Relaxed structures: Pm-3m SrTiO3(100) on R3m BaTiO3(11-20)

3 cells of SrTiO3(100) on 2 of BaTiO3(11-20), with [010] along [1-10-1]; the film is strained by +2.5% and −3.2% in the plane and +0.4% along its normal. The learned potential PET-MAD placed the film on the substrate, for up to three pairs of terminations. DFT then relaxed up to 6 Å on each side of the interface, with the rest of the substrate held and the rest of the film rigid, and the same atoms of each slab alone.

The interface (14 Ba, 87 O, 15 Sr and 29 Ti atoms), relaxed in r2SCAN+rVV10:
145
Lattice="4.0016 0 0 0.0307 11.3289 0 0 0 51.84" pbc="T T F"
O 1.975 4.232 6.54
O 1.99 9.896 6.54
Ba 3.998 5.642 7.572
Ba 4.013 11.307 7.572
O 3.96 2.667 7.716
O 3.976 8.331 7.716
Ti 2.004 3.031 7.795
Ti 2.02 8.695 7.795
O 1.957 1.244 9.056
O 1.973 6.909 9.056
O 1.97 4.158 9.207
O 1.986 9.822 9.207
Ti 2.058 0.079 10.514
O 3.941 5.612 10.518
Ti 2.073 5.744 10.514
O 3.956 11.277 10.518
Ba 4.006 2.823 10.57
Ba 4.021 8.488 10.57
O 1.961 1.338 11.935
O 1.977 7.002 11.935
O 1.969 4.17 11.97
O 1.984 9.834 11.97
O 3.941 2.771 13.366
Ti 2.047 2.886 13.366
Ba 4.014 5.661 13.366
O 3.957 8.436 13.366
Ti 2.062 8.551 13.366
Ba 4.03 11.325 13.366
O 1.961 1.338 14.797
O 1.969 4.17 14.762
O 1.977 7.002 14.797
O 1.984 9.834 14.762
Ti 2.039 0.054 16.193
Ba 4.007 2.829 16.193
O 3.949 5.604 16.193
Ti 2.054 5.718 16.193
Ba 4.022 8.493 16.193
O 3.964 11.268 16.193
O 1.961 1.338 17.589
O 1.969 4.17 17.624
O 1.977 7.002 17.589
O 1.984 9.834 17.624
O 3.941 2.771 19.02
Ti 2.047 2.886 19.02
Ba 4.014 5.661 19.02
O 3.957 8.436 19.02
Ti 2.062 8.551 19.02
Ba 4.03 11.325 19.02
O 1.961 1.353 20.448
O 1.966 4.175 20.428
O 1.986 9.83 20.389
O 1.972 6.997 20.486
Ba 0.029 8.479 21.75
Ti 2.064 0.107 21.866
Ba 0.015 2.824 21.877
Ti 2.075 5.648 21.872
O 3.922 5.606 21.872
O 3.954 11.286 21.858
O 1.953 1.344 23.247
O 1.986 9.847 23.186
O 1.943 4.214 23.288
O 1.94 6.932 23.335
Ti 2.097 8.545 24.403
O 3.932 8.347 24.515
O 3.903 2.823 24.61
Ti 2.106 2.864 24.724
Ba 4.015 5.623 24.79
Ba 4.007 11.3 24.932
O 1.929 9.584 25.924
O 1.956 1.403 25.952
O 1.948 4.243 26.098
O 1.952 7.016 27.193
Ti 2.052 5.279 27.657
Ti 1.756 8.937 27.658
Ti 1.8 1.263 27.797
O 3.913 5.124 27.812
O 3.968 1.52 27.907
O 3.985 8.907 27.874
O 1.917 10.862 28.152
O 1.933 5.137 29.592
O 1.966 1.78 29.675
Sr 3.925 3.338 29.748
Sr 3.917 7.062 29.673
O 1.968 8.722 29.67
Sr 3.888 10.796 29.679
O 2.016 10.87 31.467
Ti 1.858 1.442 31.599
O 3.989 1.419 31.624
Ti 1.869 5.196 31.638
O 3.997 5.205 31.608
Ti 1.878 8.951 31.58
O 4.003 8.973 31.628
O 2.026 3.334 31.719
O 2.038 7.061 31.662
O 1.927 1.425 33.567
Sr 3.933 3.313 33.567
O 1.937 5.201 33.567
Sr 3.943 7.089 33.567
O 1.947 8.977 33.567
Sr 3.953 10.865 33.567
Ti 1.927 1.425 35.527
O 3.928 1.425 35.527
O 1.932 3.313 35.527
Ti 1.937 5.201 35.527
O 3.938 5.201 35.527
O 1.942 7.089 35.527
Ti 1.947 8.977 35.527
O 3.948 8.977 35.527
O 1.952 10.865 35.527
O 1.927 1.425 37.487
Sr 3.933 3.313 37.487
O 1.937 5.201 37.487
Sr 3.943 7.089 37.487
O 1.947 8.977 37.487
Sr 3.953 10.865 37.487
Ti 1.927 1.425 39.447
O 3.928 1.425 39.447
O 1.932 3.313 39.447
Ti 1.937 5.201 39.447
O 3.938 5.201 39.447
O 1.942 7.089 39.447
Ti 1.947 8.977 39.447
O 3.948 8.977 39.447
O 1.952 10.865 39.447
Sr 3.939 3.312 41.347
Sr 3.949 7.088 41.347
Sr 3.959 10.865 41.347
O 1.923 1.425 41.387
O 1.934 5.201 41.387
O 1.944 8.977 41.387
O 1.916 3.312 43.345
O 1.926 7.089 43.345
O 1.936 10.865 43.345
Ti 1.945 1.426 43.402
O 3.917 1.425 43.366
Ti 1.955 5.202 43.402
O 3.927 5.201 43.366
Ti 1.965 8.978 43.402
O 3.937 8.977 43.366
Sr 3.947 3.315 45.105
Sr 3.958 7.092 45.105
Sr 3.968 10.868 45.105
O 1.919 1.423 45.307
O 1.929 5.199 45.307
O 1.939 8.976 45.307

The strained slab of Pm-3m SrTiO3(100) alone (45 O, 15 Sr and 15 Ti atoms), relaxed in r2SCAN+rVV10:
75
Lattice="4.0016 0 0 0.0307 11.3289 0 0 0 30.72" pbc="T T F"
O 2.036 3.317 6.507
O 2.046 7.093 6.507
O 2.057 10.869 6.506
O 0.028 1.429 6.726
Ti 1.824 1.428 6.71
O 0.038 5.205 6.726
Ti 1.834 5.204 6.71
O 0.049 8.982 6.726
Ti 1.844 8.981 6.71
Sr 3.864 3.316 8.472
Sr 3.874 7.092 8.472
Sr 3.885 10.869 8.473
O 1.976 1.429 8.563
O 1.986 5.205 8.563
O 1.997 8.983 8.563
Ti 1.846 1.428 10.538
O 4.003 1.429 10.532
O 2.045 3.317 10.522
Ti 1.857 5.205 10.538
O 4.013 5.205 10.532
O 2.055 7.093 10.522
Ti 1.867 8.981 10.538
O 4.024 8.982 10.532
O 2.065 10.869 10.523
O 1.928 1.429 12.478
Sr 3.934 3.317 12.478
O 1.938 5.205 12.478
Sr 3.944 7.094 12.478
O 1.948 8.982 12.478
Sr 3.954 10.87 12.478
Ti 1.928 1.429 14.438
O 3.929 1.429 14.438
O 1.933 3.317 14.438
Ti 1.938 5.205 14.438
O 3.939 5.205 14.438
O 1.943 7.094 14.438
Ti 1.948 8.982 14.438
O 3.949 8.982 14.438
O 1.953 10.87 14.438
O 1.928 1.429 16.398
Sr 3.934 3.317 16.398
O 1.938 5.205 16.398
Sr 3.944 7.094 16.398
O 1.948 8.982 16.398
Sr 3.954 10.87 16.398
Ti 1.928 1.429 18.358
O 3.929 1.429 18.358
O 1.933 3.317 18.358
Ti 1.938 5.205 18.358
O 3.939 5.205 18.358
O 1.943 7.094 18.358
Ti 1.948 8.982 18.358
O 3.949 8.982 18.358
O 1.953 10.87 18.358
O 1.924 1.429 20.298
Sr 3.94 3.317 20.259
O 1.935 5.205 20.298
Sr 3.95 7.093 20.259
O 1.945 8.982 20.298
Sr 3.96 10.869 20.259
Ti 1.946 1.43 22.313
O 3.918 1.429 22.277
O 1.917 3.317 22.256
Ti 1.956 5.207 22.313
O 3.928 5.205 22.277
O 1.927 7.093 22.256
Ti 1.966 8.983 22.313
O 3.938 8.982 22.277
O 1.937 10.87 22.256
Sr 3.948 3.32 24.017
Sr 3.958 7.096 24.017
Sr 3.969 10.872 24.017
O 1.92 1.428 24.219
O 1.93 5.204 24.219
O 1.94 8.98 24.219

The interface (14 Ba, 87 O, 15 Sr and 29 Ti atoms), relaxed in r2SCAN+rVV10:
145
Lattice="4.0016 0 0 0.0307 11.3289 0 0 0 53.76" pbc="T T F"
O 1.975 4.232 7.275
O 1.99 9.896 7.275
Ba 3.998 5.642 8.307
Ba 4.013 11.307 8.307
O 3.96 2.667 8.451
Ti 2.004 3.031 8.53
O 3.976 8.331 8.451
Ti 2.02 8.695 8.53
O 1.957 1.244 9.791
O 1.973 6.909 9.791
O 1.97 4.158 9.942
O 1.986 9.822 9.942
Ti 2.058 0.079 11.249
Ti 2.073 5.744 11.249
Ba 4.006 2.823 11.305
O 3.941 5.612 11.252
Ba 4.021 8.488 11.305
O 3.956 11.277 11.252
O 1.961 1.338 12.67
O 1.969 4.17 12.705
O 1.977 7.002 12.67
O 1.984 9.834 12.705
O 3.941 2.771 14.101
Ti 2.047 2.886 14.101
Ba 4.014 5.661 14.101
O 3.957 8.436 14.101
Ti 2.062 8.551 14.101
Ba 4.03 11.325 14.101
O 1.961 1.338 15.532
O 1.969 4.17 15.497
O 1.977 7.002 15.532
O 1.984 9.834 15.497
Ti 2.039 0.054 16.928
Ba 4.007 2.829 16.928
O 3.949 5.604 16.928
Ti 2.054 5.718 16.928
Ba 4.022 8.493 16.928
O 3.964 11.268 16.928
O 1.961 1.338 18.324
O 1.977 7.002 18.324
O 1.969 4.17 18.359
O 1.984 9.834 18.359
O 3.941 2.771 19.755
Ti 2.047 2.886 19.755
Ba 4.014 5.661 19.755
O 3.957 8.436 19.755
Ti 2.062 8.551 19.755
Ba 4.03 11.325 19.755
O 1.967 4.172 21.138
O 1.984 9.822 21.114
O 1.958 1.362 21.237
O 1.977 7.001 21.229
Ba 4.022 8.487 22.501
Ba 0.007 2.79 22.567
O 3.932 5.593 22.604
Ti 2.085 5.706 22.598
O 3.946 11.279 22.593
Ti 2.067 0.087 22.655
O 1.974 4.119 23.911
O 1.981 9.795 23.856
O 1.946 1.217 24.136
O 1.956 6.856 24.106
Ti 2.045 8.594 25.168
Ti 2.029 2.995 25.3
O 3.955 8.34 25.256
O 3.937 2.652 25.414
Ba 3.991 5.664 25.677
Ba 4.002 11.198 25.855
O 1.963 4.214 26.597
O 1.97 9.689 26.567
O 3.988 6.933 28.652
O 3.997 11.153 28.651
O 3.975 3.326 28.88
Sr 1.961 9.035 28.891
Sr 1.929 1.565 29.018
Sr 1.942 5.143 28.971
O 4.025 9.032 30.511
Ti 3.916 7.119 30.607
Ti 3.929 10.934 30.642
Ti 3.924 3.365 30.738
O 2.014 7.142 30.658
O 2.022 10.92 30.657
O 0.015 1.466 30.824
O 1.993 3.355 30.803
O 0.023 5.254 30.801
O 3.985 7.206 32.637
O 3.993 10.845 32.635
Sr 1.943 1.476 32.727
O 3.976 3.365 32.721
Sr 1.951 5.267 32.715
Sr 1.958 9.017 32.69
O 3.958 1.478 34.616
O 1.962 3.366 34.616
Ti 3.963 3.366 34.616
O 3.968 5.254 34.616
O 1.972 7.142 34.616
Ti 3.973 7.142 34.616
O 3.978 9.03 34.616
O 1.983 10.918 34.616
Ti 3.983 10.918 34.616
Sr 1.957 1.478 36.576
O 3.963 3.366 36.576
Sr 1.967 5.254 36.576
O 3.973 7.142 36.576
Sr 1.978 9.03 36.576
O 3.983 10.918 36.576
O 3.958 1.478 38.536
O 1.962 3.366 38.536
Ti 3.963 3.366 38.536
O 3.968 5.254 38.536
O 1.972 7.142 38.536
Ti 3.973 7.142 38.536
O 3.978 9.03 38.536
O 1.983 10.918 38.536
Ti 3.983 10.918 38.536
Sr 1.957 1.478 40.496
O 3.963 3.366 40.496
Sr 1.967 5.254 40.496
O 3.973 7.142 40.496
Sr 1.978 9.03 40.496
O 3.983 10.918 40.496
O 2.04 3.365 42.443
Ti 3.88 3.366 42.432
O 2.051 7.142 42.443
Ti 3.89 7.142 42.432
O 2.061 10.918 42.443
Ti 3.9 10.919 42.432
O 0.072 1.476 42.45
O 0.083 5.253 42.45
O 0.093 9.029 42.45
O 0.01 3.366 44.404
O 0.02 7.142 44.404
O 0.03 10.918 44.404
Sr 1.886 1.478 44.492
Sr 1.897 5.254 44.492
Sr 1.907 9.03 44.492
O 2.062 3.367 46.251
Ti 3.858 3.367 46.256
O 2.072 7.143 46.251
Ti 3.868 7.143 46.256
O 2.083 10.919 46.251
Ti 3.878 10.919 46.256
O 0.059 1.476 46.471
O 0.069 5.253 46.471
O 0.079 9.029 46.471

The strained slab of Pm-3m SrTiO3(100) alone (45 O, 15 Sr and 15 Ti atoms), relaxed in r2SCAN+rVV10:
75
Lattice="4.0016 0 0 0.0307 11.3289 0 0 0 30.72" pbc="T T F"
O 3.999 3.41 6.496
O 4.008 7.188 6.496
O 4.019 10.965 6.496
Sr 1.904 1.521 6.694
Sr 1.918 5.298 6.695
Sr 1.929 9.073 6.695
O 2.006 3.41 8.445
Ti 3.905 3.41 8.408
O 2.016 7.187 8.445
Ti 3.918 7.186 8.409
O 2.027 10.963 8.446
Ti 3.926 10.963 8.409
O 0.027 1.522 8.464
O 0.036 5.298 8.462
O 0.046 9.075 8.463
O 3.979 3.412 10.417
O 3.989 7.187 10.417
O 4 10.963 10.417
Sr 1.936 1.522 10.462
Sr 1.948 5.298 10.462
Sr 1.958 9.075 10.462
O 3.96 1.523 12.364
O 1.965 3.411 12.364
Ti 3.965 3.411 12.364
O 3.97 5.299 12.364
O 1.975 7.187 12.364
Ti 3.976 7.187 12.364
O 3.981 9.075 12.364
O 1.985 10.963 12.364
Ti 3.986 10.963 12.364
Sr 1.959 1.523 14.324
O 3.965 3.411 14.324
Sr 1.97 5.299 14.324
O 3.976 7.187 14.324
Sr 1.98 9.075 14.324
O 3.986 10.963 14.324
O 3.96 1.523 16.284
O 1.965 3.411 16.284
Ti 3.965 3.411 16.284
O 3.97 5.299 16.284
O 1.975 7.187 16.284
Ti 3.976 7.187 16.284
O 3.981 9.075 16.284
O 1.985 10.963 16.284
Ti 3.986 10.963 16.284
Sr 1.959 1.523 18.244
O 3.965 3.411 18.244
Sr 1.97 5.299 18.244
O 3.976 7.187 18.244
Sr 1.98 9.075 18.244
O 3.986 10.963 18.244
O 0.075 1.521 20.198
O 2.043 3.41 20.191
Ti 3.882 3.411 20.179
O 0.085 5.298 20.198
O 2.053 7.187 20.191
Ti 3.892 7.187 20.179
O 0.095 9.074 20.198
O 2.063 10.963 20.191
Ti 3.902 10.963 20.179
Sr 1.889 1.522 22.239
O 0.012 3.41 22.152
Sr 1.899 5.299 22.239
O 0.022 7.187 22.152
Sr 1.909 9.075 22.239
O 0.033 10.963 22.152
O 2.065 3.412 23.998
Ti 3.86 3.412 24.004
O 2.075 7.188 23.998
Ti 3.87 7.188 24.004
O 2.085 10.964 23.998
Ti 3.881 10.964 24.004
O 0.061 1.521 24.218
O 0.071 5.298 24.218
O 0.082 9.074 24.218
